Relaxed point defects in MgGeO3 (Cmcm)

Each is one defect in a periodic cell, named by the atoms that it adds and removes. Nearby atoms may have rearranged, and its site needn't be the most stable one. Unless it was free, the lattice is the bulk crystal's, which may come from another functional.

One interstitial Fe atom (FeGe24Mg24O72, charge -1, atomic moments summing to 1 μB), loosely relaxed in r2SCAN:
121
Lattice="8.4284 0 -6.9308 8.4284 0 6.9308 0 -9.3411 -6.9308" pbc="T T T"
O 7.018 -8.077 -10.82
O 9.837 -8.089 -10.817
Ge 5.612 -9.323 -10.4
Ge 8.414 -9.31 -10.398
Ge 11.266 -9.315 -10.409
O 8.442 -5.895 -9.998
Mg 9.861 -7.13 -8.756
O 8.434 -8.551 -8.681
O 11.253 -8.567 -8.686
O 5.632 -8.515 -8.67
Mg 7.034 -7.067 -8.7
Mg 12.645 -7.077 -8.675
O 2.824 -8.567 -8.644
Mg 4.218 -7.077 -8.648
Mg 8.406 -2.447 -8.55
O 11.322 -5.946 -7.485
O 8.319 -5.931 -7.444
O 5.576 -5.89 -7.35
Ge 9.734 -4.824 -7.067
Ge 2.838 -9.312 -6.922
Ge 5.647 -9.306 -6.94
Ge 14.04 -9.325 -6.931
Ge 6.959 -4.648 -6.916
O 9.844 -8.181 -6.544
O 1.408 -8.089 -6.514
O 4.231 -8.068 -6.509
O 7.048 -8.117 -6.515
O 12.634 -8.125 -6.506
O 15.445 -8.075 -6.512
O 5.554 -3.424 -6.493
O 8.221 -3.36 -6.542
O 11.598 -3.227 -6.518
Mg 8.29 -7.063 -5.198
Mg 11.247 -7.065 -5.191
Mg 2.783 -6.882 -5.197
Mg 5.553 -6.895 -5.202
Mg 14.034 -6.882 -5.201
O 9.734 -5.919 -5.213
O 6.983 -5.481 -5.197
O 15.45 -5.451 -5.196
O 4.186 -5.439 -5.197
O 12.575 -5.445 -5.197
Fe 10.584 -4.233 -5.192
Mg 6.996 -2.264 -5.19
Mg 9.756 -2.058 -5.223
O 8.363 -0.712 -5.201
O 9.846 -8.179 -3.856
O 4.23 -8.068 -3.893
O 7.048 -8.117 -3.885
O 12.635 -8.125 -3.895
O 2.791 -3.424 -3.898
O 5.554 -3.425 -3.899
O 14.136 -3.429 -3.88
O 11.6 -3.228 -3.876
O 8.221 -3.364 -3.845
Ge 5.646 -9.304 -3.459
Ge 4.183 -4.651 -3.476
Ge 6.958 -4.651 -3.477
Ge 15.472 -4.653 -3.471
Ge 1.4 -4.646 -3.486
Ge 12.679 -4.66 -3.419
Ge 9.729 -4.809 -3.319
O 2.782 -5.892 -3.091
O 14.069 -5.9 -3.056
O 9.834 -1.222 -3.107
O 5.576 -5.891 -3.043
O 8.324 -5.933 -2.953
O 4.222 -1.227 -3.035
O 7.006 -1.185 -3.032
O 12.693 -1.156 -3.026
O 11.323 -5.95 -2.91
O 4.226 -3.873 -1.763
Mg 8.406 -2.443 -1.846
Mg 11.247 -2.429 -1.841
Mg 14.051 -2.411 -1.77
O 5.631 -8.514 -1.729
O 8.435 -8.549 -1.72
Mg 7.033 -7.066 -1.693
O 1.403 -3.876 -1.742
O 7 -3.892 -1.719
O 9.831 -3.871 -1.715
O 12.654 -3.872 -1.7
O 15.428 -3.891 -1.742
Mg 5.622 -2.411 -1.7
Mg 9.861 -7.126 -1.649
Mg 2.818 -2.433 -1.627
O 9.842 -1.261 -0.477
O 5.64 -5.9 -0.406
O 8.441 -5.892 -0.396
O 11.21 -5.89 -0.371
O 1.405 -1.222 -0.362
O 4.264 -1.156 -0.444
O 7.036 -1.219 -0.438
O 12.649 -1.228 -0.434
O 15.435 -1.183 -0.439
Ge 8.412 -9.307 -0.003
Ge 4.251 -4.657 -0.043
Ge 7.043 -4.651 0.009
Ge 12.611 -4.65 0.013
Ge 9.828 -4.645 0.026
Ge 8.45 -0.037 -0.025
Ge 11.24 -0.038 -0.023
O 5.706 -3.428 0.419
O 8.444 -3.426 0.433
O 11.22 -3.423 0.438
Mg 8.411 -6.894 1.734
O 9.811 -5.44 1.735
Mg 7.041 -2.254 1.736
Mg 9.841 -2.265 1.734
Mg 4.29 -2.193 1.734
Mg 12.643 -2.25 1.732
O 8.448 -0.805 1.732
O 11.235 -0.809 1.732
O 14.041 -0.775 1.731
O 2.841 -0.722 1.73
O 5.658 -0.746 1.731
O 8.445 -3.426 3.038
Ge 8.45 -0.036 3.488
Ge 11.241 -0.038 3.486
O 9.842 -1.261 3.94
O 7.035 -1.218 3.899

One interstitial Fe atom (FeGe24Mg24O72, charge +1, atomic moments summing to 2.9 μB), loosely relaxed in r2SCAN:
121
Lattice="8.4284 0 -6.9308 8.4284 0 6.9308 0 -9.3411 -6.9308" pbc="T T T"
O 7.027 -8.107 -10.787
O 9.85 -8.144 -10.79
Ge 5.619 -9.339 -10.38
Ge 8.407 -9.338 -10.348
O 8.426 -5.917 -9.976
O 7.02 -3.905 -8.67
Mg 8.399 -2.452 -8.71
O 8.437 -8.553 -8.635
O 11.238 -8.567 -8.644
O 14.04 -8.552 -8.635
O 5.604 -8.545 -8.645
Mg 7.042 -7.106 -8.625
Mg 9.834 -7.099 -8.608
Mg 12.643 -7.098 -8.609
O 5.635 -5.913 -7.375
O 8.44 -5.917 -7.362
O 11.239 -5.891 -7.354
Ge 2.809 -8.779 -7.112
Ge 8.46 -9.335 -6.902
Ge 14.016 -9.334 -6.902
Ge 4.212 -4.719 -6.938
Ge 7.017 -4.696 -6.932
Ge 9.815 -4.655 -6.941
O 7.052 -8.107 -6.486
O 9.853 -8.101 -6.514
O 12.624 -8.1 -6.514
O 15.426 -8.107 -6.485
O 1.305 -8.038 -6.473
O 4.315 -8.039 -6.473
O 5.596 -3.464 -6.514
O 8.383 -3.496 -6.491
O 11.239 -3.485 -6.464
Mg 11.239 -6.866 -5.301
Mg 7.008 -2.245 -5.28
Mg 5.635 -6.939 -5.177
Mg 8.433 -6.909 -5.191
Mg 14.045 -6.909 -5.191
O 1.403 -5.49 -5.2
O 4.219 -5.49 -5.2
O 7.012 -5.471 -5.193
O 15.467 -5.471 -5.193
O 9.827 -5.439 -5.207
O 12.652 -5.439 -5.207
O 5.6 -0.785 -5.17
O 8.404 -0.773 -5.147
O 11.239 -0.945 -5.048
Mg 2.811 -6.897 -4.914
Mg 9.753 -2.237 -4.823
Mg 12.725 -2.238 -4.827
O 2.811 -3.491 -3.986
O 4.199 -8.144 -3.859
O 7.022 -8.107 -3.857
O 9.8 -8.084 -3.93
O 12.677 -8.083 -3.93
O 5.614 -3.442 -3.89
O 8.423 -3.443 -3.874
O 14.055 -3.443 -3.874
O 11.239 -3.427 -3.849
Ge 11.238 -9.266 -3.54
Ge 1.378 -4.703 -3.487
Ge 4.243 -4.703 -3.487
Ge 7.025 -4.674 -3.47
Ge 9.835 -4.672 -3.477
Ge 12.642 -4.671 -3.476
Ge 15.454 -4.674 -3.47
Ge 5.642 -9.337 -3.417
Ge 8.429 -9.339 -3.45
Ge 11.239 -0.043 -3.41
O 8.429 -5.902 -3.067
O 11.239 -5.885 -3.085
O 14.049 -5.901 -3.066
O 2.811 -5.909 -3.046
O 5.624 -5.916 -3.046
O 4.164 -1.171 -3.03
O 6.994 -1.228 -2.998
O 9.791 -1.247 -2.96
O 12.687 -1.248 -2.961
Mg 2.811 -2.512 -2.315
O 11.238 -8.273 -1.887
Mg 9.753 -6.985 -1.91
Mg 12.724 -6.985 -1.911
O 1.423 -3.879 -1.765
O 4.198 -3.879 -1.766
Mg 5.651 -2.451 -1.776
O 8.443 -8.545 -1.715
Mg 7.007 -7.104 -1.696
O 7.029 -3.905 -1.739
O 9.826 -3.918 -1.735
O 12.651 -3.918 -1.735
Mg 8.432 -2.44 -1.656
Mg 14.045 -2.44 -1.655
Mg 11.239 -2.477 -1.631
O 5.61 -5.917 -0.431
O 8.415 -5.912 -0.445
O 11.239 -5.924 -0.447
O 1.057 -1.396 -0.429
O 4.562 -1.397 -0.426
O 7.117 -1.233 -0.377
O 9.853 -1.247 -0.385
O 12.624 -1.246 -0.386
O 15.359 -1.232 -0.377
Ge 4.235 -4.654 -0.011
Ge 7.034 -4.696 -0.002
Ge 9.839 -4.72 -0.007
Fe 2.809 -1.547 -0.024
Ge 5.688 -0.017 0.024
Ge 11.239 -0.003 0.003
Ge 16.789 -0.016 0.023
O 5.668 -3.495 0.439
O 8.454 -3.464 0.417
O 11.239 -3.467 0.39
Mg 9.83 -2.256 1.629
Mg 12.649 -2.256 1.629
Mg 7.043 -2.246 1.651
O 11.239 -0.784 1.724
Mg 8.415 -6.939 1.755
O 5.647 -0.774 1.785
O 8.45 -0.785 1.761
O 8.436 -3.442 3.042
O 7.055 -1.228 3.933
O 9.884 -1.171 3.9

One interstitial Fe atom (FeGe24Mg24O72, charge +3, atomic moments summing to 4.7 μB), loosely relaxed in r2SCAN:
121
Lattice="8.4284 0 -6.9308 8.4284 0 6.9308 0 -9.3411 -6.9308" pbc="T T T"
O 7.03 -8.099 -10.824
O 9.866 -8.134 -10.826
Ge 8.41 -9.31 -10.384
Ge 11.238 -9.295 -10.279
O 8.439 -5.909 -9.958
O 5.621 -8.55 -8.663
O 8.436 -8.549 -8.662
Mg 7.029 -7.087 -8.651
Mg 8.414 -2.439 -8.703
O 11.238 -8.521 -8.621
Mg 9.823 -7.085 -8.61
Mg 12.653 -7.085 -8.61
O 7.039 -3.897 -8.643
O 8.412 -5.919 -7.357
O 5.633 -5.908 -7.337
O 11.239 -5.91 -7.345
Ge 2.809 -8.973 -6.988
Ge 5.683 -9.317 -6.926
Ge 8.449 -9.327 -6.929
Ge 11.239 -9.331 -6.918
Ge 14.029 -9.328 -6.929
Ge 16.794 -9.315 -6.926
Ge 4.214 -4.706 -6.93
Ge 7.015 -4.668 -6.914
Ge 9.777 -4.739 -6.92
Ge 12.701 -4.74 -6.919
O 1.347 -8.064 -6.482
O 4.273 -8.065 -6.482
O 7.042 -8.097 -6.505
O 9.837 -8.103 -6.507
O 12.64 -8.104 -6.508
O 15.436 -8.097 -6.504
O 5.615 -3.436 -6.503
O 8.456 -3.445 -6.499
O 11.239 -3.672 -6.283
Mg 5.643 -6.893 -5.23
Mg 8.419 -6.927 -5.151
Mg 11.239 -6.897 -5.249
Mg 14.059 -6.927 -5.152
O 1.395 -5.469 -5.196
O 4.228 -5.469 -5.196
O 9.812 -5.48 -5.176
O 12.667 -5.48 -5.175
O 7.032 -5.439 -5.181
O 15.447 -5.438 -5.181
Mg 7.013 -2.237 -5.247
O 8.454 -0.782 -5.204
Mg 2.811 -6.856 -4.98
Mg 9.721 -2.249 -4.718
Mg 12.757 -2.25 -4.718
O 2.81 -3.515 -4.017
O 4.182 -8.134 -3.895
O 7.019 -8.099 -3.893
O 9.82 -8.092 -3.895
O 12.657 -8.092 -3.896
O 5.609 -3.442 -3.859
O 14.057 -3.45 -3.841
O 8.421 -3.45 -3.841
O 11.239 -3.427 -3.821
Ge 5.639 -9.309 -3.454
Ge 8.423 -9.34 -3.474
Ge 11.238 -9.282 -3.533
Ge 1.381 -4.699 -3.48
Ge 4.239 -4.699 -3.48
Ge 5.625 0.001 -3.474
Ge 7.019 -4.673 -3.445
Ge 9.827 -4.705 -3.441
Ge 12.651 -4.705 -3.441
Ge 15.461 -4.672 -3.445
O 4.192 -1.206 -3.095
O 2.81 -5.898 -3.038
O 5.61 -5.909 -3.027
O 8.416 -5.915 -3.03
O 11.239 -5.909 -3.048
O 14.063 -5.914 -3.03
O 7.03 -1.221 -3.049
O 9.855 -1.198 -3.024
O 12.622 -1.198 -3.024
Mg 2.81 -2.484 -2.448
O 11.239 -8.447 -1.776
Mg 9.794 -7.043 -1.827
Mg 12.684 -7.043 -1.827
Mg 5.635 -2.439 -1.772
O 8.428 -8.55 -1.732
O 5.612 -8.549 -1.731
Mg 7.019 -7.088 -1.72
O 7.01 -3.898 -1.713
O 9.818 -3.913 -1.723
O 12.659 -3.914 -1.723
O 1.467 -3.836 -1.709
O 4.154 -3.837 -1.709
Mg 11.239 -2.484 -1.613
Mg 8.415 -2.447 -1.647
Mg 14.062 -2.447 -1.646
O 1.361 -1.137 -0.57
O 4.262 -1.139 -0.571
O 5.637 -5.919 -0.426
O 8.417 -5.909 -0.407
O 11.24 -5.92 -0.425
O 7.034 -1.229 -0.414
O 9.838 -1.233 -0.422
O 12.639 -1.233 -0.422
O 15.444 -1.228 -0.414
Ge 7.036 -4.669 0.017
Ge 9.836 -4.706 0
Fe 2.811 -2.044 0.027
O 5.595 -3.446 0.432
O 8.435 -3.436 0.428
O 11.239 -3.45 0.382
Mg 9.819 -2.242 1.611
Mg 12.658 -2.243 1.612
O 2.811 -0.913 1.584
Mg 8.407 -6.892 1.702
Mg 7.037 -2.236 1.683
O 5.595 -0.783 1.727
O 8.426 -0.773 1.725
O 11.239 -0.784 1.711
O 14.052 -0.774 1.725
O 8.441 -3.44 3.072
O 9.856 -1.206 3.836
O 7.019 -1.221 3.882
